Relaxed structures from a DFT study of an O vacancy near the interface of amorphous HfO2 on amorphous InGaZn4O7

They can include metastable forms and reference structures, such as a clean host or a free molecule. Learned potentials proposed many of the starting structures, and made any amorphous part.

A reaction's end (Ga11HHf40In11O156Zn44, charge +1), relaxed in HSE06:
263
Lattice="11 0 0 0 11 0 0 0 26.5684" pbc="T T T"
O 4.408 8.624 0.094
O 10.959 7.119 0.549
O 2.963 6.485 0.622
In 1.477 2.521 0.852
O 6.795 8.977 0.884
O 9.725 9.5 0.884
Zn 0.165 10.796 1.041
Zn 7.344 7.102 1.092
O 6.169 5.545 1.307
Zn 5.891 1.801 1.423
Zn 2.856 8.389 1.354
O 1.313 4.487 1.462
O 1.867 9.979 1.484
O 5.158 10.983 1.509
In 7.995 10.521 1.55
Zn 4.406 6.007 1.93
O 10.866 1.589 2.021
Zn 3.321 0.069 2.179
Zn 10.169 7.916 2.184
O 7.81 1.433 2.284
Zn 5.559 9.171 2.447
O 2.617 1.871 2.488
O 5.379 3.236 2.596
O 8.885 4.111 2.698
Zn 6.907 4.365 2.692
Ga 9.298 2.352 2.764
O 8.427 7.228 2.784
O 4.253 7.834 2.797
Zn 1.467 5.175 3.219
O 3.446 5.461 3.62
O 7.052 9.951 3.567
Zn 0.978 1.841 3.729
In 3.72 3.222 3.743
O 0.098 6.481 3.69
O 10.259 9.144 3.938
O 3.963 10.562 4.034
In 9.03 5.684 4.13
Zn 5.765 0.199 4.396
O 1.716 3.533 4.448
Zn 8.198 8.63 4.393
O 9.948 1.859 4.505
Ga 3.692 7.142 4.472
O 7.069 4.866 4.621
O 2.191 8.322 4.624
Zn 10.119 10.918 4.73
Ga 0.396 7.922 4.801
O 4.989 2.068 5.049
O 1.257 0.293 5.122
Ga 2.714 10.021 5.199
Zn 6.337 3.357 5.484
O 8.243 7.173 5.68
O 5.027 7.406 5.684
Zn 0.991 4.64 5.939
O 9.994 4.929 5.883
Zn 9.53 3.03 6.098
Zn 6.489 6.144 6.053
O 8.907 10.427 6.152
O 5.992 10.839 6.39
O 2.237 6.004 6.459
O 0.032 7.917 6.597
Ga 1.163 1.318 6.681
Zn 4.639 1.286 6.772
O 7.736 2.406 6.753
Zn 5.327 8.979 6.778
O 5.353 4.535 6.902
O 3.28 9.521 6.914
Ga 7.662 0.494 6.951
O 0.411 2.947 6.967
In 9.434 6.538 7.33
O 2.829 1.13 7.444
Zn 10.155 9.543 7.403
Zn 3.681 5.274 7.506
Zn 1.905 7.565 7.637
O 0.138 0.246 7.777
O 7.644 5.494 8.05
In 6.566 3.637 8.407
O 6.318 8.321 8.377
O 5.229 2.001 8.511
Ga 2.627 10.422 8.498
Zn 0.661 3.888 8.726
O 7.677 0.218 8.759
O 10.648 5.544 8.782
O 9.39 8.351 8.799
O 3.498 6.873 8.917
O 1.456 9.016 8.909
O 2.607 4.117 8.954
Zn 3.311 2.319 9.211
Ga 0.241 0.92 9.491
Zn 4.619 8.346 9.5
Zn 5.737 0.485 9.587
In 6.702 6.436 9.619
O 4.174 10.236 9.618
In 7.691 9.302 9.816
O 2.034 0.734 9.866
O 10.737 2.617 9.903
O 5.345 4.868 10.056
Zn 8.223 1.291 10.439
O 7.34 3.059 10.378
In 10.933 8.913 10.361
O 10.101 10.876 10.427
In 3.297 5.481 10.48
Ga 10.215 5.901 10.489
O 8.406 6.051 10.936
O 6.065 7.959 10.881
O 4.023 2.103 11.064
O 6.886 10.941 11.101
O 0.443 7.043 11.199
Zn 5.538 3.318 11.362
O 8.938 8.835 11.5
In 3.32 10.981 11.549
Zn 8.324 4.199 11.586
H 10.34 4.5 11.58
Zn 10.7 2.535 11.822
O 1.577 9.783 11.931
O 2.168 4.639 12.091
O 3.723 6.862 12.115
Zn 2.111 7.974 12.198
O 9.033 1.598 12.31
Zn 9.382 10.595 12.267
Zn 2.702 2.698 12.391
Zn 8.314 7.379 12.588
Ga 5.172 7.937 12.603
O 4.696 9.718 12.579
O 1.006 1.826 12.97
Zn 6.349 10.783 12.957
Zn 0.589 5.569 13.117
O 5.129 4.029 13.155
O 6.562 7.027 13.438
O 3.713 0.92 13.465
O 8.199 4.097 13.494
Zn 3.472 5.125 13.619
Zn 1.05 10.849 13.723
O 6.523 1.635 13.78
O 9.65 6.616 13.828
O 1.44 7.201 13.815
Ga 8.249 2.279 13.908
O 10.207 9.971 13.883
Zn 6.49 5.078 13.97
O 7.189 9.599 14.274
O 2.934 3.202 14.367
Zn 10.762 8.137 14.382
O 10.915 4.266 14.515
Zn 4.077 10.266 14.628
Hf 4.786 2.24 14.677
O 4.537 8.212 14.725
O 2.195 9.728 14.921
Hf 1.12 2.7 14.981
O 9.332 1.526 15.18
Hf 9.289 5.254 15.352
O 3.094 5.756 15.437
Hf 8.758 10.319 15.388
Hf 2.611 7.724 15.475
Hf 6.527 7.848 15.54
O 0.991 0.863 15.587
O 7.296 5.887 15.592
O 4.771 0.706 16.022
O 5.09 3.779 16.02
O 8.509 8.323 16.081
O 8.203 3.732 16.174
O 0.674 7.939 16.19
O 7.539 0.474 16.521
O 10.269 9.986 16.625
O 1.804 3.34 16.78
Hf 1.326 10.296 16.884
O 5.409 6.597 16.995
O 5.904 9.122 17.006
Hf 3.377 4.639 17.127
O 9.847 6.019 17.105
Hf 8.733 2.061 17.235
O 2.933 8.81 17.216
Hf 6.603 4.711 17.362
Hf 10.132 8.029 17.492
Hf 5.862 0.093 17.663
O 10.24 3.513 18.035
O 1.96 0.735 18.071
Hf 4.511 7.947 18.193
O 10.176 1.035 18.281
O 7.254 2.894 18.315
O 2.991 6.254 18.289
Hf 0.907 2.324 18.509
O 4.893 4.28 18.48
O 7.697 5.804 18.701
O 0.344 9.414 18.657
O 8.755 8.687 18.902
O 7.532 0.342 18.974
O 4.771 9.896 18.971
O 5.106 1.503 19.2
O 2.332 3.827 19.167
Hf 9.553 5.096 19.179
O 0.301 6.875 19.298
Hf 9.379 10.617 19.569
O 5.659 7.436 19.832
Hf 4.193 3.243 20.077
Hf 1.852 5.697 20.063
Hf 7.216 2.001 20.319
Hf 7.68 7.719 20.301
O 8.662 3.637 20.367
Hf 1.088 8.79 20.383
O 0.64 2.015 20.509
O 2.77 7.578 20.602
O 2.41 10.326 20.568
Hf 4.367 10.989 20.552
O 10.956 4.687 20.71
O 8.995 1.133 20.839
O 8.99 6.409 20.905
O 5.9 3.432 21.091
O 10.89 10.357 21.054
O 3.339 1.684 21.166
O 3.556 4.986 21.17
O 8.368 9.526 21.272
O 6.174 0.526 21.413
Hf 10.022 2.743 21.568
Hf 4.702 7.408 21.667
Hf 1.589 0.732 21.836
O 4.722 9.462 21.888
O 10.96 7.994 22.056
O 6.722 8.004 22.156
O 1.406 5.955 22.294
Hf 10.227 5.903 22.444
O 7.847 2.546 22.646
O 5.741 5.902 22.629
Hf 6.6 10.056 22.716
O 10.851 1.171 22.937
Hf 9.899 9.876 22.851
O 1.736 3.263 22.964
Hf 6.542 4.087 22.955
O 1.624 9.732 23.001
Hf 2.952 4.69 23.122
O 10.303 3.96 23.182
O 3.564 7.296 23.344
O 8.278 5.507 23.41
Hf 1.534 7.715 23.462
O 8.293 10.901 23.544
O 4.622 3.5 23.621
O 2.371 1.002 23.774
O 8.842 8.289 23.787
Hf 7.124 7.091 24.089
O 5.737 0.602 24.216
Hf 0.545 2.479 24.491
O 10.961 6.731 24.47
O 6.063 8.903 24.486
Hf 7.759 1.521 24.636
O 10.789 9.68 24.741
Hf 4.063 1.901 24.846
O 2.456 5.696 24.836
O 7.188 3.591 24.942
Zn 9.145 4.154 24.875
Hf 1.848 10.445 24.991
O 9.545 2.115 25.087
O 5.609 6.128 25.239
O 2.156 8.425 25.273
Hf 3.921 7.169 25.44
O 2.403 2.914 25.597
Hf 9.859 8.104 25.641
O 3.675 0.039 25.741
O 10.992 4.117 25.728
O 8.203 6.999 25.9
O 0.824 0.894 26.043
Hf 5.568 10.198 26.04
Zn 5.919 4.409 26.241
O 7.291 0.396 26.295
O 5.126 2.609 26.363
Hf 1.098 5.647 26.39

A reaction's end (Ga11HHf40In11O156Zn44, charge +1), relaxed in HSE06:
263
Lattice="11 0 0 0 11 0 0 0 26.5684" pbc="T T T"
O 4.387 8.624 0.127
O 10.947 7.116 0.54
O 2.95 6.487 0.646
In 1.486 2.505 0.855
O 6.783 8.973 0.902
O 9.723 9.5 0.873
Zn 7.352 7.106 1.104
Zn 0.174 10.785 1.057
O 6.178 5.551 1.308
Zn 5.92 1.792 1.405
Zn 2.861 8.378 1.426
O 1.297 4.47 1.459
O 1.866 9.97 1.531
O 5.166 10.981 1.516
In 7.995 10.513 1.557
O 10.89 1.578 2.029
Zn 4.431 6.041 1.95
Zn 3.332 0.069 2.183
Zn 10.183 7.924 2.176
O 7.843 1.426 2.292
O 2.645 1.875 2.479
Zn 5.553 9.159 2.488
O 5.441 3.221 2.592
O 8.928 4.12 2.687
Zn 6.949 4.378 2.683
Ga 9.326 2.359 2.763
O 8.449 7.232 2.784
O 4.248 7.823 2.861
Zn 1.504 5.179 3.197
O 3.483 5.434 3.604
O 7.069 9.948 3.572
Zn 1.01 1.853 3.732
In 3.767 3.22 3.72
O 0.139 6.502 3.669
O 10.273 9.167 3.927
O 4.004 10.593 4.036
In 9.083 5.694 4.13
Zn 5.81 0.231 4.388
O 1.76 3.539 4.431
Zn 8.227 8.634 4.392
O 9.987 1.887 4.504
O 7.129 4.886 4.606
Ga 3.656 7.078 4.566
O 2.206 8.357 4.596
Zn 10.148 10.945 4.716
Ga 0.418 7.951 4.779
O 5.04 2.086 5.042
O 1.291 0.31 5.126
Ga 2.748 10.037 5.18
Zn 6.394 3.375 5.466
O 8.321 7.187 5.686
O 5.073 7.406 5.695
Zn 1.073 4.684 5.895
O 10.081 4.966 5.885
Zn 6.567 6.169 6.045
Zn 9.599 3.066 6.096
O 8.951 10.469 6.15
O 2.39 6.093 6.263
O 6.045 10.858 6.386
O 0.112 7.941 6.588
Ga 1.213 1.34 6.684
O 7.798 2.443 6.741
Zn 5.403 8.997 6.742
Zn 4.694 1.307 6.766
O 0.495 2.989 6.937
O 5.438 4.558 6.872
O 3.302 9.5 6.896
Ga 7.708 0.535 6.958
O 2.884 1.129 7.44
Zn 3.759 5.309 7.39
In 9.523 6.559 7.361
Zn 10.222 9.589 7.369
Zn 2.034 7.685 7.521
O 0.191 0.29 7.796
O 7.72 5.516 8.033
In 6.641 3.666 8.392
O 6.415 8.361 8.364
O 5.285 2.05 8.478
Ga 2.667 10.45 8.483
Zn 0.73 3.915 8.689
O 9.414 8.405 8.737
O 7.724 0.293 8.767
O 10.704 5.549 8.835
O 3.586 6.927 8.779
O 2.707 4.162 8.853
O 1.507 9.049 8.889
Zn 3.37 2.353 9.207
Zn 4.707 8.379 9.425
Ga 0.298 0.944 9.532
In 6.858 6.473 9.628
O 4.224 10.246 9.585
Zn 5.723 0.603 9.673
In 7.732 9.382 9.77
O 2.096 0.759 9.882
O 10.826 2.655 9.896
O 5.474 4.893 10.038
In 3.499 5.556 10.324
In 10.919 8.875 10.27
Zn 8.267 1.324 10.444
O 7.385 3.082 10.38
O 10.146 10.862 10.406
Ga 10.385 5.693 10.631
O 6.023 7.911 10.869
O 4.181 1.999 11.014
O 8.508 6.055 10.962
O 0.504 7.09 11.131
O 6.909 10.964 11.103
Zn 5.595 3.319 11.361
O 8.918 8.858 11.471
In 3.347 10.874 11.509
Zn 8.369 4.218 11.604
H 1.51 4.518 11.656
Zn 10.686 2.796 11.829
O 2.462 4.412 11.814
O 1.605 9.762 11.968
O 3.683 6.78 12.129
Zn 2.022 7.893 12.204
Zn 9.443 10.621 12.229
O 9.084 1.641 12.294
Zn 2.804 2.466 12.396
Zn 8.284 7.405 12.552
Ga 5.139 7.886 12.585
O 4.712 9.68 12.588
O 0.977 1.898 12.928
Zn 6.361 10.76 12.947
O 5.128 4.02 13.145
Zn 0.108 5.631 13.193
O 3.687 0.892 13.445
O 6.545 7.018 13.434
O 8.182 4.096 13.516
Zn 3.475 5.112 13.619
Zn 1.048 10.851 13.685
O 6.515 1.623 13.784
O 1.344 7.081 13.814
Ga 8.25 2.27 13.881
O 9.539 6.661 13.922
O 10.178 9.98 13.873
Zn 6.489 5.079 13.958
O 2.92 3.214 14.314
O 7.153 9.581 14.29
Zn 10.74 8.175 14.413
O 10.834 4.26 14.64
Zn 4.046 10.221 14.618
Hf 4.779 2.231 14.682
O 4.49 8.17 14.724
Hf 1.099 2.701 14.947
O 2.152 9.677 14.9
O 9.287 1.52 15.195
O 3.071 5.728 15.435
Hf 8.721 10.32 15.381
O 1.002 0.853 15.529
Hf 9.219 5.255 15.462
Hf 2.551 7.683 15.468
Hf 6.482 7.846 15.546
O 7.236 5.882 15.62
O 4.734 0.679 16.002
O 5.046 3.744 16.033
O 8.466 8.333 16.113
O 8.141 3.734 16.219
O 0.63 7.89 16.199
O 7.497 0.457 16.527
O 10.264 9.979 16.584
O 1.778 3.317 16.763
Hf 1.307 10.296 16.867
O 5.359 6.583 17.016
O 5.847 9.111 17.005
Hf 3.332 4.621 17.135
O 9.788 6.035 17.195
O 2.885 8.791 17.203
Hf 8.681 2.044 17.25
Hf 6.542 4.705 17.393
Hf 10.094 8.055 17.508
Hf 5.818 0.082 17.667
O 1.917 0.743 18.044
O 10.194 3.508 18.047
Hf 4.455 7.933 18.203
O 10.134 1.027 18.275
O 7.209 2.883 18.34
O 2.944 6.244 18.286
Hf 0.865 2.328 18.506
O 4.84 4.265 18.492
O 7.625 5.784 18.736
O 0.296 9.444 18.652
O 8.715 8.691 18.914
O 7.495 0.336 18.977
O 4.726 9.887 18.971
O 5.062 1.49 19.202
O 2.29 3.821 19.163
Hf 9.482 5.076 19.211
O 0.316 6.934 19.346
Hf 9.349 10.617 19.581
O 5.626 7.444 19.839
Hf 4.149 3.231 20.093
Hf 1.824 5.698 20.072
Hf 7.176 1.989 20.333
Hf 7.641 7.725 20.317
O 8.617 3.629 20.392
Hf 1.051 8.775 20.373
O 0.607 2.009 20.507
O 2.375 10.326 20.548
O 2.758 7.581 20.598
Hf 4.33 10.977 20.555
O 10.921 4.692 20.705
O 8.963 1.131 20.846
O 8.963 6.416 20.907
O 5.861 3.42 21.1
O 10.859 10.35 21.059
O 3.304 1.673 21.176
O 3.525 4.979 21.172
O 8.335 9.527 21.28
O 6.138 0.518 21.421
Hf 9.997 2.735 21.578
Hf 4.671 7.41 21.675
Hf 1.559 0.716 21.835
O 4.684 9.463 21.904
O 10.932 8.001 22.065
O 6.688 8.008 22.17
O 1.381 5.961 22.295
Hf 10.202 5.907 22.452
O 5.715 5.898 22.626
O 7.813 2.536 22.656
Hf 6.558 10.062 22.74
O 10.826 1.175 22.937
Hf 9.86 9.869 22.851
O 1.713 3.281 22.979
Hf 6.516 4.085 22.96
O 1.628 9.733 22.992
Hf 2.936 4.703 23.134
O 10.274 3.961 23.181
O 8.251 5.509 23.41
O 3.536 7.277 23.351
Hf 1.509 7.723 23.464
O 4.6 3.5 23.626
O 8.263 10.898 23.557
O 2.348 1.008 23.771
O 8.812 8.287 23.79
Hf 7.094 7.088 24.099
O 5.716 0.595 24.222
Hf 0.528 2.48 24.496
O 10.937 6.73 24.463
O 6.03 8.897 24.505
Hf 7.739 1.524 24.646
O 10.78 9.665 24.722
Hf 4.046 1.9 24.849
O 7.17 3.595 24.948
Zn 9.125 4.155 24.88
O 2.439 5.692 24.856
Hf 1.835 10.446 24.983
O 9.526 2.112 25.09
O 5.58 6.128 25.244
O 2.144 8.43 25.271
Hf 3.893 7.175 25.462
O 2.386 2.909 25.6
Hf 9.842 8.101 25.639
O 3.655 0.037 25.748
O 10.972 4.119 25.723
O 8.187 6.995 25.9
O 0.811 0.883 26.044
Hf 5.547 10.193 26.066
O 7.268 0.405 26.311
Zn 5.9 4.413 26.252
O 5.11 2.608 26.362
Hf 1.084 5.637 26.402
